Relaxed crystal structures

ScMo2 (Fd-3m), relaxed in r2SCAN:
{"group": "Fd-3m", "origin": 2, "cell": {"a": 7.575}, "sites": [["Sc", "8a", 0.125, 0.125, 0.125], ["Mo", "16d", 0.5, 0.5, 0.5]]}

HfV2 (I41/amd), no spin, relaxed in r2SCAN:
{"group": "I4_1/amd", "origin": 2, "cell": {"a": 5.266, "c": 7.005}, "sites": [["Hf", "4a", 0, 0.75, 0.125], ["V", "8d", 0, 0, 0.5]]}
